Relaxed surfaces of AuFe2 (I4/mmm)

Miller indices refer to the conventional cell with roughly a = 2.9 Å, c = 29.9 Å. A slab's termination, or an adsorbate's site, needn't be the most stable one. Unless it was free, the lattice is the bulk crystal's, which may come from another functional.

A (001) slab (6 Au and 12 Fe atoms, net moment 0.3 μB), relaxed in r2SCAN:
18
Lattice="2.9928 0 0 0 2.9928 0 0 0 40.1314" pbc="T T F"
Au 0 0 7.1
Fe 1.496 1.496 8.754
Fe 0 0 10.099
Fe 1.496 1.496 11.406
Au 0 0 13.098
Fe 1.496 1.496 14.775
Fe 0 0 16.089
Fe 1.496 1.496 17.424
Au 0 0 19.056
Au 1.496 1.496 21.075
Fe 0 0 22.707
Fe 1.496 1.496 24.043
Fe 0 0 25.357
Au 1.496 1.496 27.033
Fe 0 0 28.725
Fe 1.496 1.496 30.032
Fe 0 0 31.377
Au 1.496 1.496 33.032

A (001) slab with F added as an adsorbate (30 Au, 1 F and 60 Fe atoms, net moment 1.7 μB), relaxed in r2SCAN with the first 45 atoms held:
91
Lattice="2.9928 5.9856 0 -5.9856 2.9928 0 0 0 40.1314" pbc="T T F"
Au 0 0 5.85
Au -2.993 2.993 5.85
Au 0 2.993 5.85
Au -2.993 5.986 5.85
Au 0 5.986 5.85
Fe -1.496 1.496 7.504
Fe -4.489 4.489 7.504
Fe -1.496 4.489 7.504
Fe 1.496 4.489 7.504
Fe -1.496 7.482 7.504
Fe 0 0 8.849
Fe -2.993 2.993 8.849
Fe 0 2.993 8.849
Fe -2.993 5.986 8.849
Fe 0 5.986 8.849
Fe -1.496 1.496 10.156
Fe -4.489 4.489 10.156
Fe -1.496 4.489 10.156
Fe 1.496 4.489 10.156
Fe -1.496 7.482 10.156
Au 0 0 11.848
Au -2.993 2.993 11.848
Au 0 2.993 11.848
Au -2.993 5.986 11.848
Au 0 5.986 11.848
Fe -1.496 1.496 13.525
Fe -4.489 4.489 13.525
Fe -1.496 4.489 13.525
Fe 1.496 4.489 13.525
Fe -1.496 7.482 13.525
Fe 0 0 14.839
Fe -2.993 2.993 14.839
Fe 0 2.993 14.839
Fe -2.993 5.986 14.839
Fe 0 5.986 14.839
Fe -1.496 1.496 16.174
Fe -4.489 4.489 16.174
Fe -1.496 4.489 16.174
Fe 1.496 4.489 16.174
Fe -1.496 7.482 16.174
Au 0 0 17.806
Au -2.993 2.993 17.806
Au 0 2.993 17.806
Au -2.993 5.986 17.806
Au 0 5.986 17.806
Au -1.496 1.496 19.825
Au -4.489 4.489 19.825
Au -1.496 4.489 19.825
Au 1.496 4.489 19.825
Au -1.496 7.482 19.825
Fe 0 0 21.457
Fe -2.993 2.993 21.457
Fe 0 2.992 21.458
Fe -2.993 5.986 21.458
Fe 0 5.986 21.457
Fe -1.497 1.496 22.79
Fe -4.489 4.489 22.79
Fe -1.496 4.489 22.791
Fe 1.496 4.489 22.79
Fe -1.496 7.483 22.79
Fe 0 0 24.101
Fe -2.991 2.993 24.104
Fe 0 2.995 24.101
Fe -2.993 5.984 24.101
Fe -0.002 5.985 24.104
Au -1.494 1.499 25.785
Au -4.492 4.487 25.784
Au -1.496 4.489 25.79
Au 1.499 4.491 25.784
Au -1.499 7.48 25.785
Fe 0 0 27.482
Fe -2.994 2.995 27.482
Fe 0.012 2.999 27.485
Fe -3.005 5.979 27.485
Fe 0.002 5.983 27.482
Fe -1.489 1.504 28.782
Fe -4.489 4.485 28.791
Fe -1.496 4.489 28.789
Fe 1.496 4.494 28.791
Fe -1.504 7.474 28.782
Fe 0 0 30.144
Fe -3.021 2.976 30.128
Fe -0.021 2.993 30.118
Fe -2.972 5.986 30.118
Fe 0.028 6.003 30.128
Au -1.515 1.548 31.806
Au -4.503 4.402 31.765
Au -1.496 4.489 31.773
Au 1.51 4.577 31.765
Au -1.478 7.43 31.806
F 1.496 2.993 33.334

A (001) slab with F added as an adsorbate (30 Au, 1 F and 60 Fe atoms, net moment 1.6 μB), relaxed in r2SCAN with the first 45 atoms held:
91
Lattice="2.9928 5.9856 0 -5.9856 2.9928 0 0 0 40.1314" pbc="T T F"
Au 0 0 5.85
Au -2.993 2.993 5.85
Au 0 2.993 5.85
Au -2.993 5.986 5.85
Au 0 5.986 5.85
Fe -1.496 1.496 7.504
Fe -4.489 4.489 7.504
Fe -1.496 4.489 7.504
Fe 1.496 4.489 7.504
Fe -1.496 7.482 7.504
Fe 0 0 8.849
Fe -2.993 2.993 8.849
Fe 0 2.993 8.849
Fe -2.993 5.986 8.849
Fe 0 5.986 8.849
Fe -1.496 1.496 10.156
Fe -4.489 4.489 10.156
Fe -1.496 4.489 10.156
Fe 1.496 4.489 10.156
Fe -1.496 7.482 10.156
Au 0 0 11.848
Au -2.993 2.993 11.848
Au 0 2.993 11.848
Au -2.993 5.986 11.848
Au 0 5.986 11.848
Fe -1.496 1.496 13.525
Fe -4.489 4.489 13.525
Fe -1.496 4.489 13.525
Fe 1.496 4.489 13.525
Fe -1.496 7.482 13.525
Fe 0 0 14.839
Fe -2.993 2.993 14.839
Fe 0 2.993 14.839
Fe -2.993 5.986 14.839
Fe 0 5.986 14.839
Fe -1.496 1.496 16.174
Fe -4.489 4.489 16.174
Fe -1.496 4.489 16.174
Fe 1.496 4.489 16.174
Fe -1.496 7.482 16.174
Au 0 0 17.806
Au -2.993 2.993 17.806
Au 0 2.993 17.806
Au -2.993 5.986 17.806
Au 0 5.986 17.806
Au -1.496 1.496 19.83
Au -4.489 4.489 19.83
Au -1.496 4.489 19.829
Au 1.497 4.489 19.83
Au -1.496 7.482 19.83
Fe 0 0 21.464
Fe -2.992 2.993 21.464
Fe -0.001 2.994 21.464
Fe -2.992 5.985 21.464
Fe -0.001 5.985 21.464
Fe -1.496 1.496 22.799
Fe -4.489 4.489 22.799
Fe -1.496 4.489 22.799
Fe 1.497 4.49 22.799
Fe -1.497 7.482 22.799
Fe 0 0 24.112
Fe -2.995 2.991 24.112
Fe 0.002 2.991 24.112
Fe -2.995 5.988 24.112
Fe 0.002 5.988 24.112
Au -1.495 1.499 25.797
Au -4.487 4.487 25.797
Au -1.496 4.489 25.793
Au 1.494 4.491 25.797
Au -1.498 7.479 25.797
Fe 0 0 27.492
Fe -2.994 2.987 27.494
Fe 0.006 2.992 27.494
Fe -2.999 5.987 27.494
Fe 0.001 5.991 27.494
Fe -1.492 1.493 28.801
Fe -4.492 4.485 28.801
Fe -1.496 4.489 28.792
Fe 1.499 4.494 28.801
Fe -1.501 7.485 28.801
Fe 0 0 30.129
Fe -2.977 2.985 30.145
Fe 0.008 3.009 30.145
Fe -3.001 5.97 30.145
Fe -0.016 5.994 30.145
Au -1.525 1.563 31.782
Au -4.423 4.518 31.782
Au -1.496 4.489 31.831
Au 1.43 4.46 31.782
Au -1.467 7.416 31.782
F 0 0 33.033

A (001) slab (30 Au and 60 Fe atoms, net moment 1.5 μB), relaxed in r2SCAN with the first 45 atoms held:
90
Lattice="2.9928 5.9856 0 -5.9856 2.9928 0 0 0 40.1314" pbc="T T F"
Au 0 0 5.85
Au -2.993 2.993 5.85
Au 0 2.993 5.85
Au -2.993 5.986 5.85
Au 0 5.986 5.85
Fe -1.496 1.496 7.504
Fe -4.489 4.489 7.504
Fe -1.496 4.489 7.504
Fe 1.496 4.489 7.504
Fe -1.496 7.482 7.504
Fe 0 0 8.849
Fe -2.993 2.993 8.849
Fe 0 2.993 8.849
Fe -2.993 5.986 8.849
Fe 0 5.986 8.849
Fe -1.496 1.496 10.156
Fe -4.489 4.489 10.156
Fe -1.496 4.489 10.156
Fe 1.496 4.489 10.156
Fe -1.496 7.482 10.156
Au 0 0 11.848
Au -2.993 2.993 11.848
Au 0 2.993 11.848
Au -2.993 5.986 11.848
Au 0 5.986 11.848
Fe -1.496 1.496 13.525
Fe -4.489 4.489 13.525
Fe -1.496 4.489 13.525
Fe 1.496 4.489 13.525
Fe -1.496 7.482 13.525
Fe 0 0 14.839
Fe -2.993 2.993 14.839
Fe 0 2.993 14.839
Fe -2.993 5.986 14.839
Fe 0 5.986 14.839
Fe -1.496 1.496 16.174
Fe -4.489 4.489 16.174
Fe -1.496 4.489 16.174
Fe 1.496 4.489 16.174
Fe -1.496 7.482 16.174
Au 0 0 17.806
Au -2.993 2.993 17.806
Au 0 2.993 17.806
Au -2.993 5.986 17.806
Au 0 5.986 17.806
Au -1.497 1.497 19.827
Au -4.489 4.489 19.826
Au -1.496 4.489 19.826
Au 1.496 4.489 19.826
Au -1.496 7.482 19.827
Fe 0 0 21.459
Fe -2.993 2.993 21.46
Fe 0 2.993 21.46
Fe -2.993 5.985 21.46
Fe 0 5.985 21.46
Fe -1.496 1.496 22.793
Fe -4.489 4.489 22.793
Fe -1.496 4.489 22.793
Fe 1.497 4.489 22.793
Fe -1.496 7.482 22.793
Fe 0 0 24.106
Fe -2.993 2.991 24.106
Fe -0.001 2.992 24.106
Fe -2.992 5.986 24.106
Fe 0 5.987 24.106
Au -1.497 1.496 25.79
Au -4.489 4.489 25.786
Au -1.496 4.489 25.786
Au 1.497 4.489 25.786
Au -1.496 7.482 25.79
Fe 0 0 27.484
Fe -2.993 2.996 27.484
Fe 0.001 2.995 27.484
Fe -2.994 5.984 27.484
Fe 0 5.982 27.484
Fe -1.496 1.496 28.789
Fe -4.489 4.489 28.79
Fe -1.496 4.489 28.79
Fe 1.496 4.49 28.79
Fe -1.496 7.482 28.789
Fe 0 0 30.142
Fe -2.994 2.987 30.141
Fe -0.003 2.99 30.14
Fe -2.99 5.988 30.14
Fe 0.001 5.991 30.141
Au -1.494 1.497 31.804
Au -4.487 4.492 31.797
Au -1.496 4.489 31.798
Au 1.495 4.486 31.797
Au -1.499 7.482 31.804
